Relaxed structures: Fd-3m TiW(100) [bcc (100)] on C2/m Ni3Sn4(001)

4 cells of TiW(100) on 3 of Ni3Sn4(001), with [01-1] along [1-30]; the film is strained by −4.3% and −4.4% in the plane and +4.9% along its normal. The learned potential PET-MAD placed the film on the substrate, for up to three pairs of terminations. DFT then relaxed up to 6 Å on each side of the interface, with the rest of the substrate held and the rest of the film rigid, and the same atoms of each slab alone.

The interface (27 Ni, 36 Sn, 32 Ti and 32 W atoms), relaxed in r2SCAN+rVV10:
127
Lattice="-6.0609 -6.0676 0 6.0609 -6.0676 0 0 0 40.32" pbc="T T F"
Sn -2.021 -9.985 6.723
Sn 2.02 -9.985 6.723
Sn 0 -3.917 6.723
Ni 0 -11.572 6.81
Ni -2.02 -5.504 6.81
Ni 2.02 -5.504 6.81
Sn -4.042 -7.096 7.182
Sn -0.002 -7.096 7.182
Sn 4.039 -7.096 7.182
Ni -0.001 -9.399 8.231
Ni -2.022 -3.331 8.231
Ni 2.019 -3.331 8.231
Sn 0 -11.771 9.257
Sn -2.02 -5.703 9.257
Sn 2.021 -5.703 9.257
Sn -2.021 -8.942 9.78
Sn 2.019 -8.942 9.78
Sn -0.001 -2.874 9.78
Ni -4.04 -7.268 9.947
Ni 0 -7.268 9.947
Ni 4.041 -7.268 9.947
Ni -2.02 -6.859 11.58
Ni 2.02 -6.859 11.58
Ni 0 -0.791 11.58
Sn -4.041 -5.152 11.696
Sn 0 -5.152 11.696
Sn 4.041 -5.152 11.696
Sn 0 -8.427 12.327
Sn -2.02 -2.36 12.327
Sn 2.02 -2.36 12.327
Ni 0 -10.773 13.269
Ni -2.02 -4.705 13.269
Ni 2.02 -4.705 13.269
Sn -2.02 -7.05 14.21
Sn 2.02 -7.05 14.21
Sn 0 -0.982 14.21
Sn -4.041 -4.257 14.842
Sn 0 -4.258 14.842
Sn 4.041 -4.257 14.842
Ni 0 -8.619 14.957
Ni -2.02 -2.551 14.957
Ni 2.02 -2.551 14.957
Ni 2.018 -8.271 16.576
Sn 0.001 -6.554 16.635
Ni -0.014 -2.174 16.647
Ni -2.019 -8.242 16.671
Sn 4.053 -6.547 16.673
Sn -4.074 -6.524 16.796
Sn -1.979 -3.706 17.35
Sn 1.994 -3.695 17.278
Sn -0.084 -9.847 17.361
Ni -1.974 -6.107 18.143
Ni 2.004 -6.072 18.107
Ni -0.048 -0.054 18.263
Sn 1.839 -8.426 19.102
Sn -2.164 -8.335 19.413
Sn 0.053 -2.228 19.544
Sn 3.947 -5.801 19.71
Sn 0.051 -5.726 19.729
Ni 2.016 -4.055 19.825
Sn -2.887 -5.069 20.215
Ni -2.35 -2.38 20.715
Ni 0.053 -8.23 20.8
Ti 1.924 -6.609 21.738
Ti -1.371 -9.952 21.78
Ti -4.348 -6.899 21.771
Ti -0.849 -3.773 21.921
W 1.71 -9.725 22.016
W -1.318 -6.763 22.121
W 5.052 -6.807 22.079
W 1.917 -3.693 22.197
W 3.359 -8.298 23.548
Ti -2.771 -5.229 23.544
Ti 0.28 -8.286 23.571
W 0.337 -11.293 23.655
W -2.709 -8.271 23.741
W 0.339 -5.292 23.707
Ti 3.402 -5.295 23.684
Ti 0.357 -2.19 23.769
Ti 1.837 -9.766 25.214
Ti -1.201 -6.77 25.247
W -1.185 -9.804 25.347
W 1.844 -6.778 25.284
Ti 4.849 -6.783 25.262
Ti 1.852 -3.75 25.299
W -1.209 -3.741 25.28
W -4.22 -6.739 25.358
Ti 0.315 -11.31 26.965
Ti -2.711 -8.284 26.98
W 0.324 -8.279 26.973
Ti 3.349 -8.286 26.964
W 3.347 -5.257 26.983
W -2.715 -5.236 26.971
Ti 0.321 -5.249 26.963
W 0.312 -2.215 26.982
Ti -1.2 -9.799 28.663
W 1.831 -9.799 28.663
Ti -4.231 -6.765 28.663
W -1.199 -6.765 28.663
Ti 1.83 -6.765 28.663
W 4.862 -6.765 28.663
Ti -1.2 -3.731 28.663
W 1.831 -3.731 28.663
W 0.316 -11.316 30.305
W -2.714 -8.282 30.305
Ti 0.316 -8.282 30.328
W 3.347 -8.282 30.305
Ti -2.714 -5.248 30.328
W 0.316 -5.248 30.305
Ti 3.347 -5.248 30.328
Ti 0.316 -2.214 30.328
W -1.197 -9.8 31.964
Ti 1.832 -9.802 31.972
W -4.227 -6.766 31.964
Ti -1.199 -6.768 31.972
W 1.833 -6.766 31.964
Ti 4.862 -6.768 31.972
W -1.197 -3.733 31.964
Ti 1.832 -3.734 31.972
W 0.323 -8.279 33.435
W -2.708 -5.245 33.435
W 3.353 -5.245 33.435
W 0.323 -2.211 33.435
Ti 0.316 -11.317 33.699
Ti -2.715 -8.283 33.699
Ti 3.346 -8.283 33.699
Ti 0.316 -5.249 33.699

The strained slab of Fd-3m TiW(100) [bcc (100)] alone (32 Ti and 32 W atoms), relaxed in r2SCAN+rVV10:
64
Lattice="-6.0609 -6.0676 0 6.0609 -6.0676 0 0 0 25.6" pbc="T T F"
Ti -1.245 -9.781 6.886
Ti -4.275 -6.748 6.886
Ti 1.785 -6.748 6.886
Ti -1.245 -3.714 6.886
W 1.79 -9.778 7.146
W -1.241 -6.745 7.146
W 4.82 -6.745 7.146
W 1.79 -3.711 7.146
W 0.273 -11.296 8.619
W -2.758 -8.262 8.619
Ti 0.272 -8.263 8.6
W 3.303 -8.262 8.619
Ti -2.758 -5.229 8.6
W 0.273 -5.229 8.619
Ti 3.303 -5.229 8.6
Ti 0.272 -2.196 8.6
Ti 1.788 -9.779 10.242
Ti -1.242 -6.745 10.242
Ti 4.819 -6.745 10.242
Ti 1.788 -3.712 10.242
W -1.243 -9.779 10.263
W -4.273 -6.746 10.263
W 1.788 -6.746 10.263
W -1.243 -3.712 10.263
Ti 0.272 -11.296 11.942
Ti -2.758 -8.262 11.942
Ti 3.303 -8.262 11.942
Ti 0.272 -5.228 11.942
W 0.272 -8.262 11.961
W -2.758 -5.229 11.961
W 3.303 -5.229 11.961
W 0.272 -2.195 11.961
Ti -1.243 -9.779 13.625
W 1.788 -9.779 13.625
Ti -4.274 -6.745 13.625
W -1.242 -6.745 13.625
Ti 1.787 -6.745 13.625
W 4.819 -6.745 13.625
Ti -1.243 -3.711 13.625
W 1.788 -3.711 13.625
W 0.273 -11.296 15.267
W -2.757 -8.262 15.267
Ti 0.273 -8.262 15.29
W 3.304 -8.262 15.267
Ti -2.757 -5.228 15.29
W 0.273 -5.229 15.267
Ti 3.304 -5.228 15.29
Ti 0.273 -2.195 15.29
W -1.24 -9.78 16.926
Ti 1.789 -9.782 16.934
W -4.271 -6.747 16.926
Ti -1.242 -6.748 16.934
W 1.79 -6.747 16.926
Ti 4.819 -6.748 16.934
W -1.24 -3.713 16.926
Ti 1.789 -3.714 16.934
W 0.28 -8.259 18.397
W -2.751 -5.226 18.397
W 3.31 -5.225 18.397
W 0.28 -2.192 18.397
Ti 0.273 -11.297 18.661
Ti -2.758 -8.263 18.661
Ti 3.303 -8.263 18.661
Ti 0.273 -5.229 18.661
